Relaxed structures from a DFT study of the etch step (*N)2(*NH)Zr(NH2) + HF(g) → (*N)2(*NH)ZrF + NH3(g) (HF replacing NH2; Zr in place of the reacting Si atom; the site also has a dative bond to *NH) on β-Si3N4(0001) with 6.0 NH2 and 6.0 NH per nm²

They can include metastable forms, forms that only their symmetry keeps from distorting, and reference structures, such as a clean host or a free molecule. Many lattices were held, and may come from another functional. Learned potentials proposed many of the starting structures, and made any amorphous part.

A slab (1 F, 46 H, 69 N, 44 Si and 1 Zr atoms), relaxed in r2SCAN+rVV10 with the first 60 atoms held:
161
Lattice="13.1581 0 0 -6.5791 11.3953 0 0 0 25" pbc="T T F"
H 10.907 0.976 6
H 6.859 1.361 6
H 1.971 1.461 6
H 4.328 4.775 6
H 0.28 5.159 6
H 8.55 5.26 6
H -2.251 8.573 6
H 6.859 8.958 6
H 1.971 9.058 6
H 4.546 1.866 6.36
H -0.657 2.727 6.36
H 9.269 3.005 6.359
H -2.033 5.664 6.36
H 5.922 6.525 6.36
H 2.689 6.803 6.359
H 4.546 9.463 6.36
H -0.657 10.323 6.36
H -3.89 10.602 6.359
N 8.772 0 7.197
Si 10.487 0.212 7.197
Si 7.731 1.379 7.197
Si 1.52 2.207 7.197
N -0.203 2.392 7.197
N 4.609 2.426 7.197
N 8.752 2.779 7.197
N 2.193 3.798 7.197
Si 3.908 4.011 7.197
Si 1.152 5.177 7.197
Si 8.099 6.006 7.197
N -1.97 6.225 7.197
N 6.376 6.191 7.197
N 2.173 6.577 7.197
N -4.386 7.597 7.197
Si -2.672 7.809 7.197
Si 7.731 8.975 7.197
Si 1.52 9.804 7.197
N -0.203 9.989 7.197
N 4.609 10.023 7.197
N -4.406 10.375 7.197
N 4.386 0 8.649
N 10.985 1.02 8.649
N 1.97 1.372 8.649
N 6.783 1.406 8.649
Si 5.059 1.591 8.649
Si -1.152 2.42 8.649
Si 9.251 3.586 8.649
N -2.193 3.799 8.649
N 4.406 4.818 8.649
N 0.203 5.205 8.649
N 8.549 5.171 8.649
Si -1.52 5.389 8.649
Si 5.427 6.218 8.649
Si 2.672 7.384 8.649
N 4.386 7.597 8.649
N -2.173 8.617 8.649
N 1.97 8.969 8.649
N 6.782 9.003 8.649
Si 5.059 9.188 8.649
Si -1.152 10.017 8.649
Si -3.908 11.183 8.649
N 8.768 0.014 10.134
Si 10.493 0.213 10.107
Si 7.734 1.405 10.106
Si 1.506 2.2 10.115
N -0.22 2.402 10.092
N 4.613 2.415 10.091
N 8.749 2.81 10.105
Si 3.911 4.006 10.114
Si 1.158 5.184 10.118
Si 8.079 5.998 10.103
N -1.946 6.215 10.1
N 6.355 6.191 10.099
N 2.181 6.592 10.097
N 8.77 7.581 10.134
Si -2.666 7.791 10.096
Si 7.739 8.967 10.095
Si 1.52 9.813 10.096
N -0.203 9.978 10.083
N 4.614 10.017 10.091
N -4.355 10.32 10.064
N 2.197 3.798 10.153
N 1.972 1.293 11.463
Si 5.051 1.561 11.527
N -2.171 8.606 11.548
Si -1.138 9.985 11.535
Si -3.879 11.171 11.481
N 10.975 1.024 11.555
N 6.782 1.44 11.571
Si -1.145 2.424 11.565
Si 9.253 3.625 11.563
N -2.193 3.816 11.644
N 4.417 4.796 11.586
N 0.235 5.212 11.587
N 8.525 5.196 11.572
Si -1.484 5.391 11.569
Si 5.41 6.214 11.562
Si 2.667 7.407 11.553
N 4.39 7.61 11.647
N 1.966 8.989 11.553
N 6.808 9.067 11.563
Si 5.078 9.202 11.554
N -2.165 11.357 11.606
N -0.157 2.407 12.932
N 4.406 2.362 12.899
N -2.027 6.274 12.937
N 6.431 6.291 12.937
N 2.161 6.544 12.935
N -0.141 10.011 12.926
N 4.564 10.07 12.93
Si 10.489 0.252 13.028
Si 7.735 1.386 13.014
N 8.755 2.753 12.954
Si 8.127 6.081 13.011
Si -2.674 7.847 13.012
Si 7.725 9.062 13.034
Si 1.557 9.818 13.015
N -4.407 10.482 12.995
Si 3.911 4.011 13.07
Si 1.156 5.144 13.078
N 8.769 0.02 13.191
N -4.384 7.687 13.176
N 2.245 3.861 13.388
Zr 1.733 1.814 13.47
H 9.532 2.678 13.616
H -2.423 5.643 13.634
H 6.103 7.007 13.588
H 4.209 9.439 13.647
H -3.603 10.296 13.602
H -0.531 10.642 13.622
H 4.862 1.984 13.723
H -0.614 2.908 13.693
H 2.868 6.614 13.661
N 6.718 1.416 14.447
H 5.537 5.103 14.392
N 8.691 5.256 14.42
N -2.226 8.773 14.418
N 2.09 8.987 14.436
N 6.733 8.989 14.447
N 10.921 1.119 14.454
H 8.436 4.281 14.513
N 4.671 4.587 14.512
N 0.135 5.171 14.46
H -0.552 5.896 14.591
H 1.703 8.068 14.608
H -1.231 8.885 14.568
H 6.144 9.798 14.602
H 11.907 1.201 14.692
H 6.466 2.353 14.755
F 0.726 1.167 15.137
H 4.043 0.522 15.151
H 7.169 0.948 15.226
H 4.07 5.048 15.181
H 10.389 0.837 15.268
N 3.315 1.212 15.326
H 0.505 4.802 15.321
H 8.574 5.756 15.292
H -2.673 8.426 15.259
H 7.276 8.801 15.282
H 2.098 9.548 15.277
H 3.771 2.024 15.737
H 2.651 0.835 15.997

A slab (1 F, 46 H, 69 N, 44 Si and 1 Zr atoms), relaxed in r2SCAN+rVV10 with the first 60 atoms held:
161
Lattice="13.1581 0 0 -6.5791 11.3953 0 0 0 25" pbc="T T F"
H 10.907 0.976 6
H 6.859 1.361 6
H 1.971 1.461 6
H 4.328 4.775 6
H 0.28 5.159 6
H 8.55 5.26 6
H -2.251 8.573 6
H 6.859 8.958 6
H 1.971 9.058 6
H 4.546 1.866 6.36
H -0.657 2.727 6.36
H 9.269 3.005 6.359
H -2.033 5.664 6.36
H 5.922 6.525 6.36
H 2.689 6.803 6.359
H 4.546 9.463 6.36
H -0.657 10.323 6.36
H -3.89 10.602 6.359
N 8.772 0 7.197
Si 10.487 0.212 7.197
Si 7.731 1.379 7.197
Si 1.52 2.207 7.197
N -0.203 2.392 7.197
N 4.609 2.426 7.197
N 8.752 2.779 7.197
N 2.193 3.798 7.197
Si 3.908 4.011 7.197
Si 1.152 5.177 7.197
Si 8.099 6.006 7.197
N -1.97 6.225 7.197
N 6.376 6.191 7.197
N 2.173 6.577 7.197
N -4.386 7.597 7.197
Si -2.672 7.809 7.197
Si 7.731 8.975 7.197
Si 1.52 9.804 7.197
N -0.203 9.989 7.197
N 4.609 10.023 7.197
N -4.406 10.375 7.197
N 4.386 0 8.649
N 10.985 1.02 8.649
N 1.97 1.372 8.649
N 6.783 1.406 8.649
Si 5.059 1.591 8.649
Si -1.152 2.42 8.649
Si 9.251 3.586 8.649
N -2.193 3.799 8.649
N 4.406 4.818 8.649
N 0.203 5.205 8.649
N 8.549 5.171 8.649
Si -1.52 5.389 8.649
Si 5.427 6.218 8.649
Si 2.672 7.384 8.649
N 4.386 7.597 8.649
N -2.173 8.617 8.649
N 1.97 8.969 8.649
N 6.782 9.003 8.649
Si 5.059 9.188 8.649
Si -1.152 10.017 8.649
Si -3.908 11.183 8.649
N 8.769 0.014 10.135
Si 10.494 0.213 10.107
Si 7.734 1.405 10.106
Si 1.505 2.2 10.116
N -0.22 2.401 10.094
N 4.612 2.415 10.091
N 8.748 2.811 10.104
Si 3.91 4.005 10.112
Si 1.157 5.184 10.117
Si 8.078 5.998 10.103
N -1.948 6.216 10.099
N 6.354 6.19 10.1
N 2.181 6.593 10.098
N 8.769 7.581 10.133
Si -2.668 7.791 10.096
Si 7.739 8.968 10.096
Si 1.52 9.814 10.095
N -0.203 9.976 10.083
N 4.615 10.017 10.093
N -4.355 10.321 10.064
N 2.196 3.798 10.151
N 1.969 1.293 11.466
Si 5.052 1.559 11.525
N -2.172 8.604 11.549
Si -1.138 9.982 11.535
Si -3.877 11.171 11.481
N 10.975 1.025 11.556
N 6.783 1.44 11.57
Si -1.149 2.426 11.566
Si 9.25 3.625 11.563
N -2.196 3.817 11.642
N 4.414 4.793 11.586
N 0.231 5.213 11.583
N 8.522 5.196 11.572
Si -1.488 5.393 11.567
Si 5.409 6.211 11.564
Si 2.667 7.41 11.553
N 4.39 7.61 11.648
N 1.968 8.992 11.552
N 6.811 9.067 11.564
Si 5.08 9.202 11.556
N -2.164 11.356 11.601
N -0.168 2.417 12.94
N 4.409 2.356 12.9
N -2.029 6.274 12.935
N 6.426 6.282 12.941
N 2.153 6.548 12.933
N -0.14 10.009 12.926
N 4.569 10.074 12.93
Si 10.489 0.252 13.029
Si 7.734 1.385 13.015
N 8.753 2.754 12.955
Si 8.124 6.08 13.012
Si -2.676 7.846 13.014
Si 7.726 9.063 13.037
Si 1.558 9.818 13.015
N -4.402 10.482 12.996
Si 3.9 4.002 13.063
Si 1.152 5.145 13.072
N 8.769 0.02 13.191
N -4.388 7.685 13.174
N 2.235 3.861 13.376
Zr 1.71 1.806 13.473
H 9.531 2.679 13.616
H -2.421 5.642 13.635
H 6.094 6.995 13.593
H -3.598 10.3 13.607
H -0.538 10.627 13.628
H 4.861 1.964 13.72
H -0.62 2.939 13.69
H 2.846 6.639 13.669
H 4.245 9.445 13.662
N 6.719 1.414 14.449
H 5.556 5.021 14.384
N 8.688 5.255 14.421
N -2.231 8.771 14.417
N 2.09 8.987 14.438
N 6.734 8.984 14.449
N 10.919 1.121 14.454
H 8.439 4.279 14.515
N 4.658 4.564 14.522
N 0.126 5.17 14.456
H -0.547 5.909 14.582
H 1.683 8.079 14.619
H -1.239 8.886 14.58
H 6.197 9.821 14.648
H 11.907 1.185 14.69
H 6.475 2.349 14.766
F 0.731 1.008 15.083
H 4.079 5.147 15.114
H 7.164 0.933 15.223
H 10.385 0.839 15.268
H 0.531 4.848 15.322
H 8.578 5.754 15.293
H -2.7 8.463 15.261
H 7.269 8.727 15.27
H 2.112 9.556 15.274
H 3.913 0.922 15.447
N 3.238 1.683 15.436
H 3.756 2.55 15.584
H 2.585 1.532 16.199

A slab (1 F, 46 H, 69 N, 44 Si and 1 Zr atoms), relaxed in r2SCAN+rVV10 with the first 60 atoms held:
161
Lattice="13.1581 0 0 -6.5791 11.3953 0 0 0 25" pbc="T T F"
H 10.907 0.976 6
H 6.859 1.361 6
H 1.971 1.461 6
H 4.328 4.775 6
H 0.28 5.159 6
H 8.55 5.26 6
H -2.251 8.573 6
H 6.859 8.958 6
H 1.971 9.058 6
H 4.546 1.866 6.36
H -0.657 2.727 6.36
H 9.269 3.005 6.359
H -2.033 5.664 6.36
H 5.922 6.525 6.36
H 2.689 6.803 6.359
H 4.546 9.463 6.36
H -0.657 10.323 6.36
H -3.89 10.602 6.359
N 8.772 0 7.197
Si 10.487 0.212 7.197
Si 7.731 1.379 7.197
Si 1.52 2.207 7.197
N -0.203 2.392 7.197
N 4.609 2.426 7.197
N 8.752 2.779 7.197
N 2.193 3.798 7.197
Si 3.908 4.011 7.197
Si 1.152 5.177 7.197
Si 8.099 6.006 7.197
N -1.97 6.225 7.197
N 6.376 6.191 7.197
N 2.173 6.577 7.197
N -4.386 7.597 7.197
Si -2.672 7.809 7.197
Si 7.731 8.975 7.197
Si 1.52 9.804 7.197
N -0.203 9.989 7.197
N 4.609 10.023 7.197
N -4.406 10.375 7.197
N 4.386 0 8.649
N 10.985 1.02 8.649
N 1.97 1.372 8.649
N 6.783 1.406 8.649
Si 5.059 1.591 8.649
Si -1.152 2.42 8.649
Si 9.251 3.586 8.649
N -2.193 3.799 8.649
N 4.406 4.818 8.649
N 0.203 5.205 8.649
N 8.549 5.171 8.649
Si -1.52 5.389 8.649
Si 5.427 6.218 8.649
Si 2.672 7.384 8.649
N 4.386 7.597 8.649
N -2.173 8.617 8.649
N 1.97 8.969 8.649
N 6.782 9.003 8.649
Si 5.059 9.188 8.649
Si -1.152 10.017 8.649
Si -3.908 11.183 8.649
N 8.764 0.019 10.131
Si 10.489 0.213 10.106
Si 7.724 1.407 10.118
Si 1.51 2.209 10.097
N -0.218 2.394 10.106
N 4.608 2.413 10.099
N 8.751 2.808 10.104
N 2.197 3.804 10.144
Si 3.914 4.005 10.108
Si 1.16 5.191 10.112
Si 8.083 5.996 10.103
N -1.952 6.212 10.097
N 6.36 6.195 10.094
N 2.182 6.597 10.101
N 8.77 7.579 10.134
Si -2.669 7.791 10.096
Si 7.735 8.961 10.095
Si 1.518 9.818 10.096
N -0.207 9.979 10.089
N 4.612 10.019 10.091
N -4.358 10.313 10.059
N 2.013 1.292 11.423
Si -1.14 9.983 11.543
Si -3.872 11.15 11.474
N 10.981 1.011 11.561
N 6.769 1.452 11.582
Si 5.04 1.567 11.55
Si -1.141 2.4 11.592
Si 9.257 3.615 11.565
N 4.429 4.803 11.569
N 0.229 5.22 11.577
N 8.539 5.192 11.567
Si -1.492 5.379 11.557
Si 5.418 6.225 11.555
Si 2.666 7.424 11.555
N 4.389 7.615 11.644
N -2.175 8.602 11.551
N 1.958 8.997 11.553
N 6.804 9.062 11.561
Si 5.075 9.208 11.558
N -2.168 11.356 11.615
N -2.18 3.798 11.652
N 4.348 2.359 12.943
N -2.034 6.25 12.925
N 6.438 6.28 12.923
N -0.159 9.989 12.941
N 4.556 10.073 12.94
Si 10.451 0.245 13.024
N -0.174 2.348 13.011
N 8.754 2.76 12.955
Si 3.916 4.054 13.048
Si 8.129 6.068 13.008
N 2.159 6.585 12.951
Si -2.675 7.823 13.006
Si 7.722 9.042 13.032
Si 1.54 9.822 13.021
N -4.427 10.466 12.974
N 8.742 0.021 13.149
Si 7.716 1.406 13.051
Si 1.15 5.197 13.057
N -4.382 7.674 13.172
N 2.24 3.911 13.311
Zr 1.8 1.9 13.365
H 9.526 2.67 13.619
H -2.445 5.622 13.616
H 2.912 6.557 13.637
H 6.093 6.959 13.603
H 4.162 9.438 13.636
H -3.664 10.378 13.647
H 4.9 2.053 13.75
H -0.515 3.064 13.661
H -0.604 10.486 13.707
N 10.829 1.136 14.449
N 4.556 4.821 14.44
N 0.119 5.137 14.441
N 8.689 5.25 14.423
N 2.098 9.022 14.445
N 6.731 8.96 14.44
N 6.817 1.585 14.493
H 8.47 4.267 14.515
H 5.525 5.099 14.487
N -2.185 8.654 14.457
H -0.576 5.859 14.562
H 1.79 8.075 14.613
H -1.181 8.666 14.604
H 6.07 9.715 14.571
H 11.789 1.352 14.671
H 6.64 2.526 14.817
H 6.253 0.907 15.009
F 2.173 1.242 15.213
H 10.283 0.896 15.266
H 4.165 4.546 15.329
H 0.592 4.915 15.307
H 8.569 5.749 15.294
H -2.639 8.235 15.263
H 7.255 8.798 15.292
H 2.061 9.589 15.283
H -2.108 10.469 15.565
H 3.884 0.546 15.913
N -1.85 11.372 15.963
H -1.648 11.22 16.946

A slab (1 F, 46 H, 69 N, 44 Si and 1 Zr atoms), relaxed in r2SCAN+rVV10 with the first 60 atoms held:
161
Lattice="13.1581 0 0 -6.5791 11.3953 0 0 0 25" pbc="T T F"
H 10.907 0.976 6
H 6.859 1.361 6
H 1.971 1.461 6
H 4.328 4.775 6
H 0.28 5.159 6
H 8.55 5.26 6
H -2.251 8.573 6
H 6.859 8.958 6
H 1.971 9.058 6
H 4.546 1.866 6.36
H -0.657 2.727 6.36
H 9.269 3.005 6.359
H -2.033 5.664 6.36
H 5.922 6.525 6.36
H 2.689 6.803 6.359
H 4.546 9.463 6.36
H -0.657 10.323 6.36
H -3.89 10.602 6.359
N 8.772 0 7.197
Si 10.487 0.212 7.197
Si 7.731 1.379 7.197
Si 1.52 2.207 7.197
N -0.203 2.392 7.197
N 4.609 2.426 7.197
N 8.752 2.779 7.197
N 2.193 3.798 7.197
Si 3.908 4.011 7.197
Si 1.152 5.177 7.197
Si 8.099 6.006 7.197
N -1.97 6.225 7.197
N 6.376 6.191 7.197
N 2.173 6.577 7.197
N -4.386 7.597 7.197
Si -2.672 7.809 7.197
Si 7.731 8.975 7.197
Si 1.52 9.804 7.197
N -0.203 9.989 7.197
N 4.609 10.023 7.197
N -4.406 10.375 7.197
N 4.386 0 8.649
N 10.985 1.02 8.649
N 1.97 1.372 8.649
N 6.783 1.406 8.649
Si 5.059 1.591 8.649
Si -1.152 2.42 8.649
Si 9.251 3.586 8.649
N -2.193 3.799 8.649
N 4.406 4.818 8.649
N 0.203 5.205 8.649
N 8.549 5.171 8.649
Si -1.52 5.389 8.649
Si 5.427 6.218 8.649
Si 2.672 7.384 8.649
N 4.386 7.597 8.649
N -2.173 8.617 8.649
N 1.97 8.969 8.649
N 6.782 9.003 8.649
Si 5.059 9.188 8.649
Si -1.152 10.017 8.649
Si -3.908 11.183 8.649
N 8.765 0.02 10.136
Si 10.49 0.213 10.106
Si 7.724 1.41 10.12
Si 1.506 2.212 10.089
N -0.22 2.403 10.105
N 4.609 2.41 10.104
N 8.753 2.809 10.107
N 2.196 3.802 10.147
Si 3.916 4.003 10.11
Si 1.158 5.192 10.114
Si 8.085 5.996 10.103
N -1.952 6.212 10.1
N 6.362 6.194 10.091
N 2.183 6.594 10.1
N 8.771 7.58 10.134
Si -2.667 7.793 10.097
Si 7.736 8.96 10.094
Si 1.519 9.817 10.095
N -0.205 9.98 10.083
N 4.615 10.02 10.091
N -4.354 10.31 10.056
N 1.993 1.276 11.411
N -2.169 8.604 11.549
N 1.968 8.992 11.547
Si -1.131 9.981 11.543
Si -3.865 11.141 11.471
N 10.992 1.013 11.56
N 6.77 1.455 11.587
Si 5.043 1.566 11.563
Si -1.147 2.411 11.586
Si 9.249 3.616 11.573
N 4.427 4.804 11.568
N 0.226 5.224 11.582
N 8.541 5.196 11.568
Si -1.497 5.392 11.568
Si 5.42 6.223 11.551
Si 2.675 7.42 11.553
N 4.396 7.615 11.638
N 6.81 9.071 11.562
Si 5.08 9.207 11.557
N -2.164 11.355 11.614
N -2.185 3.806 11.666
N 4.331 2.361 12.928
N -2.029 6.268 12.943
N 6.441 6.29 12.913
N -0.146 9.996 12.934
N 4.569 10.07 12.941
Si 10.467 0.243 13.022
N -0.163 2.367 13.001
N 8.736 2.751 12.956
Si 8.129 6.074 13.009
N 2.174 6.58 12.95
Si -2.67 7.847 13.019
Si 7.728 9.046 13.033
Si 1.552 9.816 13.013
N -4.411 10.474 12.982
Si 7.712 1.384 13.052
Si 3.926 4.061 13.058
Si 1.155 5.205 13.057
N 8.765 0.015 13.16
N -4.38 7.679 13.174
Zr 1.802 1.912 13.318
N 2.236 3.906 13.305
H 9.489 2.703 13.644
H -0.466 3.121 13.631
H -2.456 5.638 13.625
H 2.925 6.547 13.641
H 6.079 6.943 13.607
H 4.153 9.433 13.623
H -3.601 10.3 13.591
H -0.489 10.692 13.598
H 4.609 2.005 13.852
N 10.862 1.137 14.443
N 0.128 5.14 14.446
H 5.545 5.063 14.409
N 8.678 5.246 14.422
N -2.245 8.778 14.414
N 2.122 9.009 14.43
N 6.744 8.975 14.441
N 6.766 1.254 14.471
H 8.366 4.289 14.536
N 4.563 4.821 14.454
H -0.571 5.863 14.547
H 11.823 1.389 14.619
H 1.799 8.067 14.601
H -1.265 8.983 14.556
H 6.051 9.693 14.594
H 6.058 1.861 14.882
H 7.194 0.71 15.207
H 10.367 0.866 15.281
H 4.396 4.216 15.259
H 0.636 4.996 15.31
H 8.581 5.764 15.285
H -2.678 8.45 15.269
H 7.206 8.69 15.293
H 2.101 9.567 15.274
N 2.149 1.138 15.458
H 2.148 0.128 15.56
H 3.178 1.535 15.667
F 4.398 2.159 15.701
H 1.541 1.506 16.184
